Relaxed structures from a DFT study of these cases:
- interstitial He in W (Im-3m)
- a neutral W vacancy in W (Im-3m)
- He trapped at a vacancy in W (Im-3m)
- He migration by the interstitial mechanism in W (Im-3m)

They can include metastable forms, forms that only their symmetry keeps from distorting, and reference structures, such as a clean host or a free molecule. Many lattices were held, and may come from another functional. Learned potentials proposed many of the starting structures, and made any amorphous part.

A supercell (1 He and 108 W atoms), relaxed in r2SCAN:
109
Lattice="-9.5187 0 -9.5187 9.5187 -9.5187 0 -9.5187 -9.5187 0" pbc="T T T"
He -9.516 -17.448 -8.713
W -7.798 -17.45 -7.861
W -11.112 -14.273 -7.929
W -7.926 -14.273 -7.93
W -4.755 -14.276 -7.931
W -14.273 -11.106 -7.931
W -11.106 -11.104 -7.934
W -7.932 -11.104 -7.934
W -4.765 -11.106 -7.931
W -1.593 -11.109 -7.93
W -14.259 -7.932 -7.932
W -11.104 -7.932 -7.932
W -7.934 -7.932 -7.932
W -4.778 -7.932 -7.932
W -1.721 -7.932 -7.861
W -11.106 -4.76 -7.934
W -7.932 -4.76 -7.934
W -4.765 -4.757 -7.931
W -7.926 -1.59 -7.93
W -6.33 -15.857 -6.332
W -9.519 -12.688 -6.347
W -6.346 -12.692 -6.346
W -3.173 -12.69 -6.346
W -12.689 -9.519 -6.344
W -9.519 -9.518 -6.35
W -6.349 -9.519 -6.343
W -3.189 -9.525 -6.332
W 0 -9.525 -6.337
W -12.689 -6.344 -6.343
W -9.519 -6.345 -6.35
W -6.349 -6.344 -6.343
W -3.189 -6.338 -6.332
W 0 -6.339 -6.337
W -9.519 -3.176 -6.347
W -6.346 -3.171 -6.346
W -3.173 -3.173 -6.346
W -6.33 -0.006 -6.332
W -4.751 -17.45 -4.754
W -7.93 -14.279 -4.758
W -4.756 -14.275 -4.756
W -1.587 -14.274 -4.763
W -11.105 -11.108 -4.763
W -7.932 -11.108 -4.763
W -4.763 -11.107 -4.756
W -1.589 -11.103 -4.758
W 1.589 -11.103 -4.758
W -11.104 -7.932 -4.759
W -7.934 -7.932 -4.759
W -4.768 -7.932 -4.754
W -7.932 -4.756 -4.763
W -4.763 -4.756 -4.756
W -1.589 -4.76 -4.758
W -4.756 -1.588 -4.756
W -1.589 -7.932 -4.744
W 1.589 -7.932 -4.743
W -3.17 -15.862 -3.175
W -6.344 -12.696 -3.178
W -3.175 -12.686 -3.177
W 0 -12.683 -3.179
W -12.689 -9.521 -3.175
W -9.519 -9.52 -3.19
W -6.349 -9.521 -3.175
W -3.176 -9.517 -3.17
W 0 -9.516 -3.173
W 3.175 -9.517 -3.17
W -9.519 -6.343 -3.19
W -6.349 -6.343 -3.175
W -3.176 -6.346 -3.17
W 0 -6.347 -3.173
W 3.175 -6.346 -3.17
W -6.344 -3.168 -3.178
W -3.175 -3.177 -3.178
W 0 -3.181 -3.179
W -1.592 -17.45 -1.593
W -4.757 -14.277 -1.587
W -1.592 -14.261 -1.601
W 1.592 -14.261 -1.601
W -7.927 -11.121 -1.601
W -4.762 -11.105 -1.587
W -1.589 -11.102 -1.589
W 1.589 -11.101 -1.59
W 4.762 -11.105 -1.587
W -7.927 -7.932 -1.594
W -4.757 -7.932 -1.587
W -1.588 -7.932 -1.584
W 1.587 -7.932 -1.584
W 4.756 -7.932 -1.587
W -4.762 -4.758 -1.587
W -1.589 -4.762 -1.59
W 1.589 -4.762 -1.59
W -1.592 -1.602 -1.601
W 0 -15.731 -0.075
W 0 -0.132 -0.075
W -3.178 -15.857 -0.005
W -3.174 -12.686 -0.001
W 0 -12.67 0
W 3.174 -12.686 -0.001
W -6.342 -9.525 -0.005
W -3.173 -9.518 0
W 0 -9.516 -0.002
W 3.173 -9.517 0
W 6.341 -9.525 -0.005
W -6.341 -6.339 -0.005
W -3.173 -6.346 0
W 0 -6.348 -0.002
W 3.173 -6.346 0
W -3.174 -3.178 -0.001
W 0 -3.193 0
W 3.174 -3.178 -0.001

A supercell (1 He and 107 W atoms), relaxed in r2SCAN:
108
Lattice="-9.5187 0 -9.5187 9.5187 -9.5187 0 -9.5187 -9.5187 0" pbc="T T T"
He -19.032 -9.514 -9.518
W -7.936 -17.451 -7.932
W -11.105 -14.272 -7.932
W -7.932 -14.272 -7.932
W -4.759 -14.279 -7.935
W -14.273 -11.106 -7.932
W -11.104 -11.105 -7.933
W -7.933 -11.105 -7.933
W -4.764 -11.106 -7.932
W -1.584 -11.106 -7.932
W -14.274 -7.933 -7.932
W -11.104 -7.934 -7.933
W -7.933 -7.934 -7.933
W -4.764 -7.933 -7.932
W -1.583 -7.932 -7.932
W -11.105 -4.766 -7.932
W -7.933 -4.766 -7.932
W -4.76 -4.76 -7.935
W -7.936 -1.587 -7.932
W -6.356 -15.875 -6.356
W -3.163 -12.682 -6.356
W -0.001 -9.52 -6.362
W -3.163 -6.356 -6.356
W -6.356 -3.163 -6.356
W -3.179 -15.859 -6.34
W -9.519 -12.692 -6.346
W -6.341 -12.698 -6.34
W -12.692 -9.519 -6.345
W -9.519 -9.519 -6.343
W -6.346 -9.519 -6.345
W -3.168 -9.519 -6.35
W -9.519 -6.347 -6.346
W -6.34 -6.341 -6.34
W 0 -6.35 -6.349
W -9.519 -3.17 -6.349
W -3.179 -3.179 -6.34
W -6.351 -0.001 -6.35
W -4.759 -17.454 -4.759
W -7.935 -14.279 -4.759
W -4.759 -14.279 -4.759
W -1.584 -14.279 -4.759
W -11.105 -11.106 -4.766
W -7.932 -11.106 -4.766
W -4.76 -11.103 -4.759
W -1.587 -11.106 -4.753
W 1.586 -11.106 -4.753
W -11.105 -7.933 -4.765
W -7.933 -7.933 -4.765
W -4.76 -7.936 -4.759
W -1.587 -7.933 -4.753
W 1.586 -7.933 -4.753
W -7.935 -4.76 -4.759
W -4.76 -4.76 -4.759
W -1.584 -4.76 -4.759
W -4.76 -1.584 -4.759
W -6.34 -15.859 -3.178
W -3.163 -15.875 -3.162
W -6.356 -12.682 -3.163
W -3.179 -12.698 -3.178
W 0 -12.692 -3.172
W -9.518 -9.519 -3.156
W -6.351 -9.519 -3.168
W -3.173 -9.519 -3.173
W 0 -9.519 -3.175
W 3.173 -9.519 -3.173
W -6.356 -6.356 -3.163
W -9.519 -6.35 -3.169
W -3.179 -6.341 -3.178
W 0 -6.347 -3.172
W -6.34 -3.179 -3.178
W -3.163 -3.163 -3.163
W 0 -3.17 -3.169
W -3.167 -0.001 -3.168
W -1.583 -17.452 -1.586
W -4.759 -14.279 -1.584
W -1.587 -14.272 -1.586
W 1.586 -14.272 -1.586
W -7.936 -11.105 -1.586
W -4.755 -11.106 -1.586
W -1.586 -11.105 -1.585
W 1.586 -11.105 -1.585
W 4.755 -11.106 -1.586
W -7.934 -7.933 -1.586
W -4.755 -7.933 -1.586
W -1.586 -7.934 -1.585
W 1.586 -7.934 -1.585
W 4.755 -7.933 -1.586
W -4.76 -4.76 -1.584
W -1.587 -4.766 -1.586
W 1.586 -4.766 -1.586
W -1.583 -1.587 -1.586
W 0 -15.882 0
W -3.173 -12.692 0
W 0 -12.695 0
W 3.173 -12.692 0
W -6.365 -9.52 0
W -3.178 -9.519 0
W 0 -9.519 0
W 3.178 -9.519 0
W 6.365 -9.519 0.001
W -6.351 -6.351 0
W 6.351 -6.351 0
W -3.173 -6.346 0
W 0 -6.343 0
W 3.173 -6.346 0
W -3.168 -3.169 0
W -0.001 -3.155 0.001
W 3.167 -3.169 0
